Relaxed structures: amorphous Ta68Si26W6

A learned potential made each cell by melting and quenching, and DFT then relaxed it at 0 K.

A cell of the glass, with its volume free (26 Si, 68 Ta and 6 W atoms), relaxed in r2SCAN:
100
Lattice="11.8974 0 0 0 11.8974 0 0 0 11.8974" pbc="T T T"
Ta 4.711 10.368 0.04
Si 4.129 2.783 0.135
Si 8.799 4.003 0.314
Ta 8.112 1.339 0.482
Ta 0.383 11.409 0.936
Si 4.093 7.985 0.963
Si 8.784 8.151 0.96
Ta 11.208 8.863 1.001
Ta 10.328 6.135 1.131
Ta 1.792 6.657 1.185
Ta 6.403 3.558 1.325
Si 6.567 11.347 1.532
Si 2.874 11.322 1.686
Ta 1.914 1.946 1.758
Ta 6.563 8.726 1.833
Ta 10.566 1.407 2.002
Ta 0.198 4.085 1.95
Ta 9.039 10.769 2.037
Ta 4.801 1.262 2.284
Ta 3.544 4.211 2.305
Si 1.505 9.272 2.309
Ta 7.845 5.962 2.378
Ta 5.284 6.22 2.504
Ta 8.935 3.425 2.98
W 4.355 9.691 3.115
Ta 7.504 1.187 3.382
Ta 0.211 7.329 3.446
Ta 3.029 7.32 3.427
Si 10.191 5.561 3.637
Ta 9.336 8.083 3.646
Ta 11.334 10.343 3.559
Ta 0.819 0.695 3.995
Ta 6.059 3.773 4.018
Si 3.431 0.011 4.185
Si 1.638 5.175 4.217
Ta 6.892 10.575 4.156
Ta 2.799 2.682 4.436
Ta 11.307 3.458 4.64
Ta 6.499 7.87 4.568
W 2.023 9.81 4.732
Ta 9.993 0.933 4.863
Ta 4.166 5.368 5.296
Ta 8.136 5.512 5.335
Ta 5.345 1.357 5.371
Si 11.343 8.59 5.494
Si 4.121 8.063 5.566
W 9.356 10.248 5.637
Ta 8.115 2.748 5.841
Ta 11.143 5.976 6.084
Ta 1.722 7.227 6.209
Ta 4.766 10.554 6.19
W 11.769 11.057 6.385
Si 0.185 1.697 6.457
Ta 2.536 0.529 6.559
Ta 1.547 3.977 6.575
Si 7.162 9.474 6.62
Ta 7.53 0.113 6.778
Si 3.866 3.007 6.813
Ta 8.959 7.642 7.061
Ta 6.174 7.059 7.224
Si 1.978 9.896 7.201
Ta 6.048 4.158 7.288
W 10.43 3.482 7.386
Ta 10.052 0.814 7.935
Ta 3.667 6.088 7.937
Si 4.217 8.687 7.915
Ta 11.523 8.453 8.018
Ta 5.435 1.284 8.19
Si 7.985 2.516 8.332
Ta 8.279 5.194 8.593
Si 10.585 6.14 8.639
Ta 9.142 10.098 8.615
Ta 1.057 5.335 8.726
Si 2.858 1.346 8.887
Ta 6.192 10.285 8.926
Ta 0.814 11.423 9.049
Ta 0.57 2.483 9.128
Ta 2.049 8.296 9.147
Ta 3.583 10.823 9.195
Si 7.419 7.9 9.368
Ta 3.69 3.674 9.483
Si 5.774 5.587 9.454
Si 7.866 0.376 9.674
W 9.632 2.409 10.239
Ta 4.943 8.021 10.3
Ta 6.693 3.352 10.416
Ta 9.654 7.783 10.381
Si 11.627 9.567 10.432
Si 2.785 6.234 10.46
Ta 10.897 4.588 10.706
Ta 0.303 6.997 10.867
Ta 5.643 0.832 11.05
Ta 10.172 11.828 10.997
Ta 2.667 0.684 11.327
Ta 7.753 10.059 11.322
Ta 7.37 6.271 11.495
Ta 1.818 4.037 11.602
Si 0.037 2.03 11.678
Ta 2.145 9.44 11.678
Ta 4.674 5.347 11.811

A cell of the glass, with its volume free (26 Si, 68 Ta and 6 W atoms), relaxed in r2SCAN:
100
Lattice="11.9245 0 0 0 11.9245 0 0 0 11.9245" pbc="T T T"
Ta 10.795 1.313 0.019
Ta 0.626 6.644 0.073
Si 0.994 9.254 0.097
Si 3.224 6.78 0.165
Ta 8.261 8.6 0.296
Si 1.363 1.241 0.468
Ta 2.93 11.094 0.456
Si 11.907 4.155 0.64
Ta 6.432 2.369 0.673
Ta 3.485 2.554 0.686
Ta 9.746 5.998 0.724
Ta 5.944 10.437 0.876
Ta 9.441 3.431 1.315
Si 4.05 8.799 1.279
Ta 7.114 5.541 1.501
Ta 10.935 8.424 1.569
Si 4.723 0.666 1.706
W 0.288 11.115 1.739
Ta 2.279 4.953 1.877
Si 8.454 1.272 1.995
Ta 9.037 10.663 2.023
Si 5.088 4.058 2.338
Ta 0.573 2.564 2.508
Ta 1.731 8.033 2.474
Ta 4.378 6.569 2.667
Si 10.643 0.816 2.751
Ta 11.472 5.556 2.812
Ta 6.352 8.576 2.868
W 2.412 0.703 2.971
Ta 4.05 10.561 3.171
Ta 6.681 11.846 3.179
Ta 8.965 7.549 3.337
Si 8.855 4.951 3.446
Ta 7.095 2.881 3.572
Si 1.558 10.391 3.917
Ta 10.83 10.161 4.023
W 10.229 2.956 4.167
Si 11.479 7.723 4.228
Ta 3.324 3.996 4.266
Si 8.096 9.787 4.438
Ta 4.539 1.355 4.482
Ta 6.405 5.595 4.51
Ta 8.916 0.463 4.655
Si 0.671 4.016 4.689
Ta 1.718 6.381 4.83
Ta 3.903 8.305 4.813
Ta 0.216 0.657 4.926
Ta 5.657 10.571 5.397
Ta 10.512 5.633 5.603
W 8.22 3.712 5.826
Ta 2.955 11.279 5.935
Ta 6.702 8.064 6.007
Ta 0.731 9.286 6.147
Ta 6.754 1.164 6.229
Ta 9.766 8.549 6.195
Ta 2.147 2.259 6.26
Ta 5.281 3.506 6.333
Si 11.298 3.054 6.455
Ta 4.169 6.062 6.51
Si 10.65 11.16 6.482
Ta 8.175 10.729 7.009
Ta 9.456 1.545 7.232
Ta 0.972 4.752 7.402
Si 1.764 7.179 7.372
Si 8.358 6.709 7.487
Ta 3.721 8.817 7.469
Ta 4.308 1.145 7.726
Ta 0.855 11.894 7.761
Ta 9.547 4.418 8.083
Si 7.324 2.958 8.163
Si 3.257 3.73 8.248
Ta 5.598 10.586 8.167
Ta 10.855 7.052 8.263
Ta 6.232 5.24 8.376
Si 11.207 9.673 8.377
Ta 6.078 7.877 8.844
Ta 11.901 2.392 8.946
Si 3.066 11.043 9.001
Ta 7.24 0.639 9.163
Ta 8.731 9.118 9.182
Ta 10.087 11.811 9.29
Ta 3.524 6.375 9.378
Si 0.95 6.226 9.514
Ta 1.422 8.839 9.478
Si 9.411 2.327 9.831
Ta 5.173 2.908 9.863
Ta 2.514 1.559 10.01
Ta 8.232 6.429 10.171
Ta 10.885 4.6 10.358
Si 6.6 9.993 10.441
Ta 4.048 9.174 10.52
Ta 0.691 11.456 10.573
Ta 4.941 0.221 10.743
W 7.745 3.936 10.754
Ta 2.067 4.264 10.763
Si 10.395 7.766 10.832
W 10.446 10.227 11.428
Ta 8.198 11.847 11.643
Ta 4.935 4.872 11.772
Ta 5.82 7.45 11.828

A cell of the glass, with its volume free (26 Si, 68 Ta and 6 W atoms), relaxed in r2SCAN:
100
Lattice="11.913 0 0 0 11.913 0 0 0 11.913" pbc="T T T"
Ta 0.554 0.281 0.324
Si 11.867 2.81 0.27
Si 4.999 9.114 0.339
Ta 7.086 4.684 0.438
Ta 11.549 7.262 0.543
Ta 3.787 4.642 0.659
Ta 9.86 0.663 1.023
W 3.705 1.343 1.042
Ta 7.148 7.481 0.968
Si 8.891 3.133 1.288
Ta 6.95 1.427 1.45
Ta 7.66 10.28 1.625
Si 11.659 4.851 1.723
Si 9.456 8.286 1.758
Ta 1.871 6.277 1.857
Ta 4.701 6.919 1.954
Ta 11.244 10.145 2.084
Ta 1.873 3.167 2.165
Ta 9.273 5.655 2.202
Ta 2.344 9.107 2.221
Ta 4.748 11.273 2.434
Ta 10.829 2.471 2.777
Ta 5.048 3.154 2.762
Si 6.663 5.425 2.776
Ta 1.64 11.846 2.934
Si 3.549 5.085 3.269
Ta 11.6 7.217 3.359
Si 4.844 8.777 3.645
Ta 8.643 0.216 3.682
Ta 7.308 7.897 3.712
Ta 7.862 3.184 3.765
W 9.463 9.575 3.995
Si 6.215 1.188 4.079
Si 1.139 5.068 4.081
Si 11.221 11.839 4.19
Ta 3.589 1.138 4.39
Ta 2.702 7.343 4.462
Ta 0.892 2.272 4.572
Si 8.15 5.647 4.597
Ta 10.554 4.587 4.665
Ta 0.439 9.408 4.796
Ta 3.219 10.261 4.818
Ta 6.349 10.611 4.799
Ta 5.475 5.563 5.054
Ta 3.049 4.11 5.524
Ta 9.881 7.292 5.544
Ta 9.994 1.823 5.558
Si 7.967 8.957 5.9
Ta 5.332 2.656 6.082
Ta 1.059 11.791 6.245
Ta 0.69 6.389 6.383
Ta 5.063 8.415 6.359
Ta 9.795 10.726 6.379
Ta 7.492 1.027 6.508
Ta 8.159 4.117 6.563
Si 2.586 1.92 6.662
Si 3.353 6.386 6.683
W 7.395 6.746 6.785
Ta 11.856 3.246 6.896
Ta 2.15 8.875 7.128
Ta 4.381 11.655 7.069
Si 11.409 8.588 7.239
Si 10.982 0.77 7.724
Ta 6.856 10.182 7.729
Ta 5.317 5.205 7.94
Ta 10.381 5.733 8.148
Ta 1.973 4.544 8.245
W 4.037 2.703 8.519
Si 6.711 2.967 8.454
Ta 9.115 8.493 8.505
Si 2.405 11.053 8.522
Ta 9.453 2.766 8.566
Si 6.316 7.703 8.766
Ta 1.385 1.372 8.878
Ta 3.165 7.082 9.044
Ta 11.758 10.534 9.044
Ta 8.971 11.545 9.006
W 6.298 0.548 9.14
Si 11.834 3.561 9.537
Ta 7.767 5.176 9.481
Ta 4.546 9.661 9.513
Ta 0.078 7.578 9.635
Si 2.007 9.207 9.758
Si 3.83 0.65 9.958
Si 3.705 4.784 10.062
W 10.837 1.283 10.314
Ta 7.214 9.427 10.54
Ta 8.043 2.279 10.836
Ta 5.343 2.877 10.947
Ta 5.399 6.638 10.884
Ta 2.383 2.721 11.047
Ta 9.075 7.071 11.01
Ta 1.149 5.246 11.125
Ta 10.116 4.497 11.265
Ta 10.01 9.922 11.29
Si 8.06 11.691 11.395
Ta 2.731 7.726 11.66
Si 0.634 9.523 11.706
Ta 5.559 11.659 11.66
Ta 2.884 10.869 11.772

A cell of the glass, with its volume free (26 Si, 68 Ta and 6 W atoms), relaxed in r2SCAN:
100
Lattice="11.9321 0 0 0 11.9321 0 0 0 11.9321" pbc="T T T"
Ta 7.968 1.093 0.483
W 5.519 2.116 0.694
Ta 0.762 5.134 0.83
Ta 1.723 7.798 0.834
Si 9.947 5.39 0.867
Ta 8.587 10.047 0.919
Si 11.09 10.035 0.868
Ta 3.192 0.47 1.019
Ta 3.241 3.48 0.98
Ta 5.806 10.792 1.045
Si 0.71 11.886 1.12
Ta 9.896 2.957 1.232
W 5.643 5.001 1.212
Si 3.252 9.958 1.187
Ta 0.746 2.421 1.477
Ta 6.483 7.678 1.675
Ta 10.965 7.564 1.852
Si 7.283 3.153 2.037
Ta 10.452 0.387 2.309
W 3.5 5.913 2.34
Ta 1.122 9.92 2.74
Ta 8.16 5.436 2.877
Si 8.619 8.114 2.89
Si 8.117 11.778 2.851
Si 3.338 1.863 3.046
Ta 4.165 8.341 2.987
Ta 5.842 0.942 3.17
Ta 11.064 4.88 3.211
Ta 1.242 7.023 3.478
Ta 6.655 9.852 3.482
Si 11.135 2.378 3.603
Ta 1.875 3.935 3.646
Ta 5.118 3.676 3.732
Ta 10.254 10.016 3.715
Ta 3.606 10.997 3.679
Ta 1.128 0.738 3.859
Si 5.818 6.333 4.081
Ta 8.566 2.52 4.178
Ta 10.364 7.326 4.772
Si 2.781 8.838 5.036
Si 9.42 4.912 5.203
Si 0.659 5.432 5.345
Ta 3.325 6.122 5.262
Si 8.278 9.108 5.303
Si 5.406 11.324 5.384
Ta 3.677 1.379 5.529
Si 6.326 1.918 5.541
Ta 0.79 10.524 5.521
Ta 7.971 11.675 5.529
W 6.997 4.398 5.732
Ta 5.435 8.73 5.818
Ta 10.634 0.612 5.908
Ta 11.394 3.302 5.906
Ta 0.672 7.826 6.261
Ta 8.177 6.898 6.436
Si 1.208 1.069 6.571
Ta 2.231 3.473 6.585
Ta 10.321 9.787 6.827
Ta 3.203 10.736 6.983
Ta 5.603 6.114 7.102
Ta 8.312 2.098 7.282
Ta 5.1 3.21 7.404
Ta 3.115 7.857 7.483
Ta 5.917 0.289 7.685
Ta 9.654 4.635 7.76
Ta 0.622 5.361 7.887
Ta 7.877 9.609 7.906
Si 3.312 5.267 8.189
Ta 3.115 1.325 8.433
Si 9.817 0.141 8.484
Ta 11.785 2.359 8.543
Ta 10.357 7.304 8.479
Ta 5.335 9.67 8.611
Ta 0.455 11.534 8.566
Si 7.276 4.085 8.701
Ta 0.636 8.952 8.702
Ta 7.743 6.676 9.176
Ta 4.828 7.078 9.508
Si 3.051 9.295 9.601
Ta 6.316 1.943 9.936
Ta 9.96 9.749 9.95
Ta 9.159 2.447 10.042
Ta 1.744 6.836 9.975
W 7.781 11.603 10.063
Ta 1.914 3.914 10.196
Ta 5.055 4.399 10.267
Ta 10.759 5.089 10.301
Ta 4.409 11.396 10.613
Ta 1.508 1.084 10.786
Si 3.852 2.072 10.792
Ta 6.893 9.094 10.844
Si 11.486 7.742 11.025
Si 11.583 2.862 11.131
Ta 1.304 10.151 11.234
Ta 10.667 0.324 11.287
Si 6.499 6.519 11.35
W 7.756 4.209 11.541
Si 3.222 5.753 11.749
Ta 8.962 7.403 11.734
Ta 4.338 8.132 11.86

A cell of the glass, with its volume free (26 Si, 68 Ta and 6 W atoms), relaxed in r2SCAN:
100
Lattice="11.9333 0 0 0 11.9333 0 0 0 11.9333" pbc="T T T"
Ta 4.208 8.368 0.023
Ta 9.805 11.613 0.01
Si 8.902 2.011 0.188
W 9.003 7.064 0.162
Ta 3.606 3.45 0.336
Si 0.124 4.356 0.279
Ta 9.365 4.427 0.585
Si 5.814 10.241 0.665
Ta 11.741 6.831 0.792
Ta 5.06 1.062 0.983
Si 1.255 2.471 0.954
Si 7.535 0.275 1.169
Ta 8.307 9.686 1.219
Ta 0.355 0.002 1.419
Ta 3.239 10.974 1.391
Ta 11.22 9.291 1.702
W 4.162 5.746 2.013
Ta 10.758 2.439 2.144
Ta 7.291 5.161 2.126
Ta 6.491 7.826 2.139
Ta 2.216 7.862 2.169
Si 5.255 3.385 2.284
Ta 1.629 4.739 2.389
Si 4.395 9.171 2.533
Si 10.973 5.048 2.573
Ta 7.705 2.33 2.742
Ta 9.342 7.247 2.812
Ta 2.195 1.408 3.083
Ta 6.196 11.074 3.086
Ta 9.445 11.628 3.095
Ta 0.045 7.1 3.839
Si 11.68 0.819 3.878
Si 3.668 11.32 4.03
Ta 0.951 10.523 4.094
W 5.123 1.594 4.151
Si 3.19 6.038 4.207
Si 10.453 9.299 4.24
Ta 9.094 4.707 4.269
Ta 5.74 4.888 4.423
Si 7.402 6.807 4.496
Ta 0.119 3.696 4.58
Ta 4.885 7.932 4.576
Ta 7.773 9.445 4.553
Ta 3.2 3.478 4.68
Si 2.277 8.301 4.756
Ta 9.751 2.011 5.047
Ta 7.399 0.303 5.278
Si 7.331 2.954 5.322
Si 10.841 5.606 5.929
W 0.73 1.496 6.016
Ta 1.443 5.792 6.029
Ta 9.314 7.717 6.074
Ta 5.213 10.362 6.059
Ta 10.417 11.27 6.104
Ta 3.297 0.723 6.339
Ta 0.233 8.589 6.26
Ta 4.264 5.574 6.69
Si 1.353 10.95 6.734
Ta 5.199 2.733 6.81
Ta 6.387 7.782 6.789
Ta 3.362 8.379 7.117
Ta 6.955 4.968 7.339
Ta 2.441 3.349 7.416
Ta 7.87 10.334 7.442
Ta 8.144 1.492 7.496
Si 10.661 1.579 7.583
Ta 11.682 3.909 7.872
Si 10.225 9.318 8.006
Ta 5.708 0.186 8.085
Si 9.347 5.201 8.121
Ta 11.289 6.953 8.156
Ta 2.094 6.058 8.628
Ta 1.026 0.912 8.664
Ta 3.165 10.929 8.762
Ta 8.344 7.606 8.915
W 0.72 9.612 8.85
Si 6.539 2.794 9.104
Ta 5.665 9.508 9.07
Ta 5.122 6.891 9.228
Ta 10.025 11.648 9.16
Ta 3.949 1.75 9.45
Ta 4.468 4.394 9.474
Ta 9.155 2.894 9.631
Si 2.958 8.39 9.693
Ta 1.688 3.465 10.139
Ta 7.595 5.246 10.199
Si 8.207 10.025 10.161
Ta 10.748 5.424 10.302
Si 0.643 7.386 10.296
Ta 7.212 0.471 10.472
Ta 10.514 8.861 10.71
Si 0.156 11.342 10.686
Si 4.678 11.448 10.769
Ta 11.345 1.981 11.073
W 6.894 8.167 11.295
Ta 2.317 0.743 11.376
Ta 2.607 6.125 11.477
Ta 6.557 3.036 11.731
Ta 1.507 9.363 11.732
Ta 5.604 5.754 11.872

A cell of the glass, with its volume free (26 Si, 68 Ta and 6 W atoms), relaxed in r2SCAN:
100
Lattice="11.9159 0 0 0 11.9159 0 0 0 11.9159" pbc="T T T"
Si 7.586 7.729 0.046
Si 1.138 7.04 0.103
Ta 1.205 11.755 0.163
Ta 11.884 4.673 0.394
Ta 2.489 2.599 0.488
W 4.604 0.406 0.783
Ta 8.792 5.499 1.038
Ta 5.782 9.726 1.141
Ta 9.316 2.524 1.286
Ta 0.666 9.199 1.412
Ta 7.718 11.769 1.429
Ta 3.497 7.964 1.508
Ta 6.075 2.53 1.589
Si 10.96 6.841 1.746
Ta 9.113 8.85 1.849
W 10.529 11.535 1.786
Ta 4.033 4.824 2.042
Ta 0.128 1.866 2.069
Si 6.526 4.966 2.402
Ta 3.044 10.703 2.352
Ta 6.372 7.445 2.451
Si 1.539 3.877 2.554
Ta 1.404 6.41 2.799
Ta 3.046 1.73 2.97
Ta 10.988 4.596 3.276
Ta 5.531 0.056 3.353
Si 7.718 1.52 3.367
Si 8.761 6.676 3.407
Si 11.03 9.704 3.421
Si 7.158 9.86 3.379
Ta 8.384 3.966 3.726
Si 3.8 6.873 3.769
W 10.155 1.702 3.905
Ta 0.595 11.705 3.908
Ta 5.669 3.154 4.194
Ta 1.771 8.959 4.236
Ta 4.842 9.118 4.199
W 9.097 11.239 4.182
Ta 11.179 7.383 4.418
Ta 3.04 4.594 4.556
Ta 6.061 6.041 4.887
Ta 0.771 2.559 5.013
Ta 3.268 11.609 5.122
Si 3.292 2.323 5.51
Ta 8.035 8.528 5.614
Si 10.273 3.428 5.677
Ta 9.212 5.932 5.733
Ta 10.887 9.699 5.907
Ta 6.36 10.869 5.872
Si 5.262 1.209 6.034
Ta 7.852 1.597 6.027
Si 7.435 4.14 6.134
Ta 0.16 5.37 6.085
Si 3.298 9.306 6.302
Ta 3.471 6.694 6.399
Ta 10.941 0.698 6.498
Ta 5.019 3.962 6.71
Si 8.865 11.093 6.703
Ta 0.912 7.951 6.948
Ta 1.251 10.717 7.054
Ta 2.34 4.219 7.205
Ta 5.622 8.428 7.277
Ta 2.184 1.318 7.633
W 6.928 6.2 7.597
Ta 11.749 3.097 7.922
Ta 9.33 4.316 7.966
Ta 10.284 7.167 8.049
Ta 4.321 10.912 8.192
Ta 5.807 1.247 8.506
Ta 8.97 1.151 8.641
Ta 7.221 10.694 8.56
Si 8.064 8.306 8.692
W 3.102 8.575 8.693
Ta 10.21 10.027 8.75
Si 3.992 3.035 8.8
Ta 6.826 3.694 9.039
Ta 4.387 5.71 9.084
Ta 0.019 0.641 9.314
Ta 1.355 6.272 9.402
Si 2.07 11.018 9.453
Si 10.922 5.284 9.822
Ta 1.729 3.503 9.939
Ta 0.706 8.982 10.045
Ta 8.181 5.975 10.057
Ta 5.779 8.497 10.116
Ta 3.515 0.963 10.274
Ta 9.589 3.252 10.467
Si 5.644 11.111 10.616
Si 3.443 7.425 10.855
Ta 7.147 1.352 10.965
Ta 4.844 3.309 11.113
Ta 8.251 10.068 11.071
Ta 9.851 0.493 11.216
Ta 10.432 7.542 11.224
Si 11.861 2.188 11.415
Ta 3.386 9.986 11.405
Si 2.977 5.143 11.51
Si 10.864 10.114 11.512
Si 7.392 3.854 11.593
Ta 5.694 5.856 11.885
